Relaxed structures: amorphous Si69P17Ca14 oxide

A learned potential made each cell by melting and quenching, and DFT then relaxed it at 0 K.

A cell of the glass, with its volume free (Ca5O68P6Si24), relaxed in r2SCAN+rVV10:
103
Lattice="11.2524 0 0 0 11.2524 0 0 0 11.2524" pbc="T T T"
P 0.985 10.211 0.147
Ca 9.563 4.439 0.178
O 8.459 2.286 0.389
O 5.046 11.106 0.479
Si 1.995 1.561 0.949
O 1.914 11.2 0.926
O 0.417 9.134 1.015
Si 4.443 6.725 1.213
O 6.073 6.748 1.193
O 8.615 5.777 1.642
O 3.809 8.139 1.628
O 7.432 0.09 1.691
Si 8.501 1.284 1.703
O 3.397 2.024 1.677
Ca 10.078 7.71 1.736
Si 5.839 11.066 1.823
O 0.816 2.131 1.895
O 9.963 0.62 2.005
O 4.011 5.487 2.207
Si 7.221 6.221 2.234
O 5.667 9.702 2.683
O 5.29 1.008 2.909
Si 11.216 1.152 2.921
Si 4.2 9.053 2.926
O 8.176 2.179 3.046
P 4.028 1.829 3.081
O 6.438 5.071 3.127
O 7.666 7.511 3.185
O 3.128 10.192 3.199
Si 4.863 4.805 3.403
O 4.488 3.228 3.537
O 0.872 11.248 3.514
O 10.654 8.303 3.887
O 3.019 1.34 4.093
O 10.574 2.116 4.077
O 4.376 7.956 4.097
Si 9.003 2.365 4.425
Si 2.251 10.849 4.484
O 4.422 5.432 4.83
Si 7.8 7.501 4.798
O 8.735 3.868 4.914
O 1.576 9.225 4.911
P 0.15 8.729 5.095
Si 4.837 6.963 5.241
O 8.92 6.451 5.265
O 6.424 6.962 5.44
O 8.113 8.963 5.402
O 3.535 10.491 5.644
O 8.601 1.388 5.664
O 1.421 0.519 5.848
Si 9.191 5.016 5.921
O 10.72 9.887 5.915
O 5.984 10.321 5.865
O 10.816 4.95 6.073
O 4.826 1.288 6.21
O 0.197 7.569 6.152
P 4.702 11.065 6.471
O 4.157 7.373 6.622
Si 7.251 9.635 6.596
Ca 2.835 2.262 6.699
O 2.008 5.819 6.734
Si 0.42 6.09 6.814
Si 0.373 10.988 6.777
Si 8.878 0.954 7.196
O 8.445 4.883 7.344
O 8.139 10.742 7.416
O 10.461 0.62 7.474
Si 3.091 6.702 7.584
O 6.822 8.516 7.688
O 1.265 10.253 7.903
O 4.644 10.671 7.927
O 6.097 3.927 8.176
O 8.43 2.026 8.298
O 1.417 2.914 8.363
O 11.224 6.09 8.364
O 2.395 7.87 8.436
O 3.834 5.654 8.544
O 4.078 2.481 8.551
Si 7.469 4.741 8.61
O 9.106 7.627 8.574
Si 7.518 7.768 8.977
Si 1.492 9.077 8.962
O 7.01 6.217 9.125
P 5.258 3.068 9.181
O 0.007 8.522 9.306
Si 10.448 7.106 9.358
Ca 9.392 10.114 9.661
P 1.287 3.222 9.813
O 8.069 3.845 9.831
Ca 5.935 10.641 9.829
O 6.208 2.065 9.855
Si 7.936 2.023 9.957
Si 3.619 5.146 10.048
O 8.011 0.404 10.119
O 2.141 4.514 10.215
O 7.425 8.798 10.183
O 4.818 4.053 10.336
O 11.174 3.424 10.356
O 2.064 9.606 10.385
O 11.217 10.993 10.62
O 2.029 2.124 10.693
O 10.226 6.591 10.836
O 3.808 6.382 11.03

A cell of the glass, with its volume free (Ca4O67P6Si24), relaxed in r2SCAN+rVV10:
101
Lattice="11.3026 0 0 0 11.3026 0 0 0 11.3026" pbc="T T T"
O 0.705 0.539 0.025
O 9.73 1.849 0.232
O 4.351 7.845 0.176
Si 7.537 8.847 0.178
O 5.344 3.245 0.347
O 7.858 3.707 0.432
O 1.211 4.885 0.416
Si 11.002 5.49 0.691
O 8.413 10.147 0.71
Si 3.945 2.699 0.835
Si 5.59 6.943 0.758
P 3.258 8.737 0.872
Si 9.127 3.037 1.14
O 3.891 1.135 1.229
O 6.735 7.951 1.312
O 10.222 4.224 1.369
Si 0.715 0.517 1.673
O 10.957 6.638 1.795
O 2.49 7.899 1.839
O 4.158 9.778 1.75
O 4.961 5.991 1.908
O 3.553 3.67 2.116
Si 9.267 10.274 2.091
O 10.684 10.998 2.059
O 0.856 1.985 2.229
Si 3.549 11.232 2.226
O 1.946 10.906 2.291
O 8.83 2.33 2.579
O 9.488 8.768 2.584
O 6.434 1.557 2.913
Si 4.409 4.838 2.87
Ca 1.226 3.816 3.134
Si 10.411 7.521 3.062
O 8.324 11.178 3.065
P 7.825 1.343 3.291
O 4.018 0.193 3.73
O 5.688 4.342 3.75
O 3.215 5.329 3.936
O 9.322 6.601 3.895
Ca 2.231 8.641 3.877
O 0.309 7.897 4.003
O 8.22 1.518 4.768
O 11.109 3.764 4.872
O 4.248 2.733 5.006
P 5.383 3.658 5.171
Si 4.02 11.272 5.307
Si 9.227 6.784 5.481
O 3.735 9.649 5.464
Si 3.399 5.563 5.572
O 3.256 7.171 5.71
O 6.708 3.261 5.758
O 5.396 0.387 6.021
O 2.673 0.628 5.976
O 4.87 4.969 5.97
O 9.682 8.243 6.046
P 10.426 4.222 6.109
O 7.748 6.477 6.05
Si 8.147 2.259 6.218
O 10.3 5.761 6.185
O 5.661 8.038 6.157
O 8.984 3.73 6.306
O 2.249 4.798 6.411
Si 4.109 8.388 6.491
O 9.576 1.479 6.799
Si 6.781 7.319 7.052
O 0.599 0.329 7.175
O 7.237 1.427 7.343
P 2.071 0.831 7.393
O 11.268 3.914 7.386
P 5.689 1.044 7.467
Si 9.309 8.72 7.54
O 1.977 2.365 7.56
Si 1.597 3.935 7.609
Si 10.358 0.444 7.686
O 9.606 10.296 7.717
O 4.803 2.167 7.762
O 7.711 8.484 7.752
O 3.738 8.561 7.979
O 6.089 6.357 8.157
O 5.744 11.151 8.387
O 2.737 0.138 8.494
O 10.076 7.843 8.672
O 1.945 4.553 9.061
O 8.342 5.905 9.239
O 10.311 0.808 9.269
O 6.578 3.987 9.448
Si 6.761 5.577 9.411
Ca 7.714 11.138 9.491
Ca 4.271 9.92 9.554
Si 9.416 6.931 9.852
O 0.356 2.903 10.139
O 6.556 9.408 10.375
O 6.994 1.524 10.463
Si 1.613 3.852 10.5
Si 10.97 1.51 10.572
O 10.541 6.011 10.553
Si 6.696 3.017 10.771
O 6.154 6.135 10.805
O 8.734 7.872 10.947
O 2.841 2.968 10.998
O 2.596 9.506 11.097

A cell of the glass, with its volume free (Ca5O68P6Si24), relaxed in r2SCAN+rVV10:
103
Lattice="11.2955 0 0 0 11.2955 0 0 0 11.2955" pbc="T T T"
O 1.785 1.864 0.175
O 4.016 0.521 0.376
Si 3.35 1.992 0.475
Si 0.377 2.38 0.763
O 4.134 7.514 0.757
O 10.605 9.996 0.809
O 5.668 9.71 0.868
P 10.404 8.439 1.033
Si 7.873 1.134 1.305
O 6.855 7.404 1.37
O 0.587 7.972 1.382
Si 5.444 8.162 1.407
Si 5.085 11.146 1.377
O 6.307 0.869 1.559
O 11.024 1.131 1.598
Ca 7.139 4.978 1.824
O 0.589 3.567 1.89
O 9.768 5.118 1.988
Si 10.306 11.076 2.032
O 3.355 2.375 2.088
O 8.056 2.569 2.195
O 9.527 8.312 2.237
O 8.691 11.263 2.192
O 2.112 6.471 2.724
Si 1.503 7.964 2.743
O 2.646 9.079 2.808
O 4.4 10.897 2.839
O 5.211 3.888 2.894
Si 10.751 4.244 2.873
O 5.192 8.383 3.03
P 3.961 3.192 3.233
Ca 7.654 9.016 3.185
Si 4.061 9.47 3.507
O 10.797 10.548 3.498
P 8.402 2.957 3.68
O 9.957 3.036 3.711
O 2.842 4.149 3.726
Si 1.893 5.434 3.938
O 7.751 4.244 4.003
O 0.339 4.999 4.011
O 0.584 8.224 4.055
O 4.017 2.146 4.381
O 6.819 10.649 4.384
O 8.025 1.792 4.589
Si 10.92 9.387 4.623
O 9.476 8.633 4.945
O 4.043 9.346 5.102
Si 7.485 0.422 5.302
O 2.305 6.208 5.275
Si 3.526 1.88 5.926
O 7.828 6.791 5.906
O 0.169 9.979 6.036
O 1.942 2.24 6.142
O 8.792 11.09 6.073
O 3.695 0.318 6.217
Si 9.11 7.733 6.261
O 9.166 4.583 6.401
O 6.233 4.695 6.51
Si 4.117 10.102 6.521
O 6.599 1.003 6.585
Si 7.696 5.325 6.638
O 10.355 6.826 6.743
O 4.528 2.746 6.8
Si 2.172 5.759 6.823
O 0.784 4.873 6.891
Si 10.525 5.225 7.103
O 3.593 5.104 7.158
O 5.615 10.143 7.21
Si 4.908 4.184 7.377
O 8.721 8.775 7.447
O 11.056 2.343 7.532
O 3.197 9.307 7.544
Si 8.808 10.386 7.517
P 1.234 2.057 7.602
Si 0.355 10.474 7.584
O 1.33 0.437 7.739
O 1.902 7.017 7.76
P 6.193 0.173 7.864
O 10.18 10.863 8.233
O 7.849 5.707 8.3
O 7.596 10.969 8.435
Si 2.215 8.424 8.465
O 0.834 9.262 8.519
O 2.085 2.688 8.618
O 10.204 5.023 8.732
O 8.312 3.289 8.833
O 5.374 0.833 8.854
O 5.315 4.169 8.909
P 8.693 4.669 9.174
Ca 9.716 1.687 9.45
O 5.362 7.596 9.7
O 2.739 8.124 9.945
O 3.583 5.631 10.303
Si 4.782 4.498 10.413
Ca 7.293 7.035 10.409
Si 4.013 7.211 10.431
O 8.64 5.156 10.594
O 10.793 3.026 10.907
O 4.137 3.136 11.013
O 9.992 7.681 11.104
O 8.434 1.198 11.159
O 5.998 5.08 11.256
Ca 10.795 5.331 11.269

A cell of the glass, with its volume free (Ca5O68P6Si24), relaxed in r2SCAN+rVV10:
103
Lattice="11.0569 0 0 0 11.0569 0 0 0 11.0569" pbc="T T T"
P 4.37 0.556 0.024
Ca 9.144 5.412 0.043
Si 7.173 0.958 0.129
O 6.445 7.531 0.425
Ca 3.528 7.186 0.623
Ca 0.075 2.082 0.905
O 6.961 5.16 0.901
P 2.654 4.117 1.221
O 2.107 5.525 1.2
O 4.204 0.904 1.421
O 4.071 3.855 1.393
O 1.108 0.095 1.488
O 8.933 7.494 1.579
O 7.002 1.019 1.723
Si 7.428 7.928 1.701
O 1.483 8.603 1.736
O 7.037 9.509 1.861
O 10.012 4.693 2.035
Ca 0.026 6.77 2.058
O 1.71 3.316 2.283
P 1.496 9.983 2.333
O 4.331 7.285 2.676
Si 6.81 10.821 2.761
O 9.914 2.21 2.915
O 2.92 10.128 2.983
O 7.672 3.79 3.065
Si 9.253 3.799 3.089
O 6.816 7.299 3.141
O 5.499 5.193 3.409
P 5.438 6.713 3.479
O 0.517 10.01 3.592
O 5.437 10.703 3.658
O 8.078 10.976 3.737
Si 1.689 3.696 3.879
O 0.992 5.156 4.009
Si 3.874 10.922 4.024
O 3.445 1.407 4.14
Si 6.518 4.097 4.146
O 5.621 2.736 4.152
Si 10.353 2.278 4.535
O 3.164 3.905 4.47
O 0.273 7.514 4.45
O 0.899 2.494 4.626
O 9.681 3.757 4.71
Si 4.173 2.67 4.802
Si 0.121 9.08 4.874
O 5.259 7.043 5.011
Si 1.13 6.298 5.151
Si 8.782 10.825 5.151
O 2.677 6.731 5.259
O 9.685 9.493 5.259
O 9.777 1.049 5.392
O 3.445 10.437 5.549
O 6.857 4.569 5.594
Si 4.058 6.689 6.048
O 1.155 9.305 6.088
O 7.599 10.748 6.222
O 4.257 2.684 6.429
O 0.629 5.833 6.584
Si 2.192 10.445 6.573
O 9.178 6.775 6.675
O 1.299 0.739 6.808
O 4.293 5.358 6.93
O 4.049 8.025 7.012
Ca 7.459 5.65 7.393
Si 4.389 3.851 7.544
Si 10.434 6.387 7.509
O 10.847 2.735 7.723
O 5.599 9.909 7.724
Si 7.038 10.722 7.709
O 6.3 7.517 7.96
P 5.178 8.435 8.012
O 6.706 1.178 8.134
Si 0.468 1.314 8.081
O 2.706 10.151 8.08
O 8.324 3.297 8.267
O 5.783 3.659 8.351
O 0.024 7.612 8.367
O 3.14 3.641 8.572
O 10.093 5.152 8.56
O 10.358 0.347 8.665
O 8.117 9.995 8.667
Si 6.951 2.631 8.807
Si 9.878 3.557 8.765
O 1.535 1.558 9.3
O 4.351 8.525 9.345
Si 2.971 9.443 9.467
Si 9.368 10.481 9.583
Si 2.712 2.595 9.703
O 7.38 5.911 9.694
Si 0.196 8.014 9.92
O 1.812 8.5 10.02
O 4.036 1.702 10.054
O 10.288 9.322 10.193
O 10.066 3.203 10.304
O 7.039 2.379 10.413
O 4.922 5.894 10.467
O 5.817 0.101 10.652
O 3.41 10.45 10.657
O 8.618 0.293 10.769
P 6.378 6.004 10.859
O 10.99 6.814 10.893
O 2.044 3.332 10.995

A cell of the glass, with its volume free (Ca5O68P6Si24), relaxed in r2SCAN+rVV10:
103
Lattice="11.537 0 0 0 11.537 0 0 0 11.537" pbc="T T T"
O 1.686 3.281 0.094
O 8.545 3.265 0.24
O 1.457 5.779 0.431
O 1.114 10.341 0.636
P 0.736 0.228 0.715
Si 2.385 7.098 0.693
O 7.787 7.717 0.832
O 10.883 4.118 0.86
Si 0.894 4.405 1.029
O 6.249 5.679 1.119
P 4.792 5.356 1.266
Si 9.384 3.936 1.447
O 3.818 6.5 1.451
O 8.799 5.415 1.657
Si 7.594 6.456 1.827
O 1.617 7.925 1.846
O 0.722 1.109 1.869
O 4.664 4.422 2.493
O 1.335 4.284 2.563
O 9.315 3.073 2.789
Ca 7.255 9.252 3.21
O 7.292 6.88 3.308
Si 1.464 8.556 3.306
O 8.315 11.114 3.4
O 2.733 9.563 3.548
O 0.157 9.416 3.677
O 5.171 9.874 3.725
Si 1.465 3.924 4.125
Si 4.429 4.722 4.124
O 1.534 7.308 4.327
O 7.291 2.422 4.414
Si 8.888 2.871 4.366
O 4.476 6.314 4.359
O 0.823 2.528 4.5
O 3.052 3.985 4.451
P 3.936 9.742 4.506
Si 8.822 11.532 4.828
O 9.546 1.484 4.927
O 0.768 0.048 5.077
O 5.583 4.163 5.095
O 0.745 4.997 5.118
Si 11.489 10.2 5.113
O 9.068 4.204 5.209
O 4.97 1.608 5.301
O 7.325 8.746 5.401
O 9.954 10.471 5.387
O 3.595 10.952 5.39
Si 6.146 2.673 5.478
O 3.849 8.566 5.498
Si 1.356 6.409 5.644
Si 1.004 1.481 5.714
Ca 7.303 6.512 5.717
Si 4.182 7.002 5.84
O 7.675 11.349 6.019
Si 3.908 0.794 6.198
O 2.527 1.6 6.268
O 2.807 6.278 6.338
O 0.607 9.344 6.299
Si 7.3 9.837 6.558
O 0.312 6.87 6.775
Ca 10.085 5.168 6.91
O 5.3 6.854 6.927
O 0.1 1.876 6.992
O 6.494 2.683 7.106
O 8.94 7.009 7.178
O 5.789 9.927 7.21
Si 0.533 8.341 7.582
O 4.449 0.573 7.694
O 7.539 4.831 7.837
O 8.245 9.455 7.842
P 6.855 3.621 8.29
Si 9.117 8.142 8.283
Si 11.413 2.551 8.432
O 1.892 8.39 8.385
O 10.707 8.513 8.43
Si 5.249 10.867 8.418
O 10.949 4.02 8.507
Ca 4.316 7.78 9.017
O 5.472 3.906 9.071
O 6.596 11.51 9.129
O 10.39 1.529 9.244
O 0.289 10.98 9.246
O 1.352 2.406 9.271
O 7.652 2.762 9.318
O 4.272 10.068 9.377
O 9.331 10.914 9.742
P 10.663 0.123 9.839
O 8.64 7.768 9.807
Ca 2.131 9.822 10.1
Si 7.727 11.064 10.195
O 3.58 2.492 10.251
O 6.02 7.442 10.333
Si 4.895 3.417 10.516
P 2.089 2.276 10.577
Si 7.378 8.091 10.789
Si 7.578 2.353 10.929
O 2.851 7.848 10.948
O 7.321 9.737 10.959
O 1.943 0.86 11.139
O 7.869 0.813 11.181
O 6.017 2.642 11.328
O 10.931 0.472 11.373
O 4.351 4.613 11.507
